Relaxed point defects in LaSb2AsLi4Na2 (R3m)

Each is one defect in a periodic cell, named by the atoms that it adds and removes. Nearby atoms may have rearranged, and its site needn't be the most stable one. Unless it was free, the lattice is the bulk crystal's, which may come from another functional.

La in place of one Li atom (As7La8Li27Na14Sb14, charge +2), loosely relaxed in r2SCAN+rVV10:
70
Lattice="9.2789 8.0358 0 -2.3197 12.0537 0 0 5.3572 11.3116" pbc="T T T"
La 2.316 4.005 0.009
La 4.639 8.033 0.021
La 2.324 12.069 0.019
La 4.6 16.072 0.05
La 0.034 8.048 0.053
La 6.957 12.023 0.051
Sb -0.001 5.359 1.924
Sb 4.601 5.355 1.937
Sb 2.333 9.381 1.935
Sb 6.945 9.357 1.944
Sb -0.009 13.394 1.935
Sb 4.62 13.387 1.928
Sb 6.95 17.41 1.928
Li -0.008 2.698 2.624
Li 0.019 10.71 2.619
Li 4.616 18.726 2.621
Li 2.311 6.701 2.693
Li 4.645 10.717 2.714
Li 2.305 14.729 2.708
Li 6.952 14.738 2.678
Na 6.96 20.085 3.619
Na 2.306 4.039 3.793
Na 0.024 8.03 3.796
Na 4.624 8.009 3.8
Na 2.357 12.05 3.801
Na 6.951 12.096 3.808
Na 4.609 16.035 3.804
Li 0 5.417 4.848
Li 6.893 9.415 4.832
Li 0.065 13.425 4.824
Li 6.956 17.325 4.817
Li 2.379 9.343 4.855
Li 4.634 13.389 4.88
Li 2.264 17.375 4.854
Sb 0.1 10.652 5.745
Sb -0.004 2.785 5.76
Sb 2.321 6.701 5.805
Sb 4.633 10.719 5.798
Sb 2.322 14.737 5.805
Sb 6.958 14.718 5.793
Sb 4.559 18.69 5.751
Li 0.035 7.996 6.77
Li 4.591 8.035 6.776
Li 2.37 12.056 6.768
Li 6.929 12.106 6.78
Li 4.616 16.023 6.781
Li 0.021 16.123 6.775
La 6.974 20.074 6.906
Na 0.002 5.377 7.767
Na 2.336 9.372 7.767
Na 4.633 13.394 7.769
Na 2.302 17.408 7.772
Na 6.672 9.545 7.864
Na 0.298 13.582 7.879
Na 6.969 17.057 7.86
Li 2.328 6.703 8.894
Li 0.072 10.676 9.046
Li 4.556 10.77 8.997
Li 6.961 14.625 8.998
Li 2.42 14.796 9.005
Li 4.582 18.718 9.042
Li 6.961 22.842 9.042
As 0.018 8.03 9.59
As 2.337 12.079 9.595
As 6.96 12.057 9.6
As 0.031 16.097 9.593
As 4.669 16.072 9.599
As 2.319 20.105 9.585
As 6.966 20.106 9.782
La -2.3 17.413 11.303
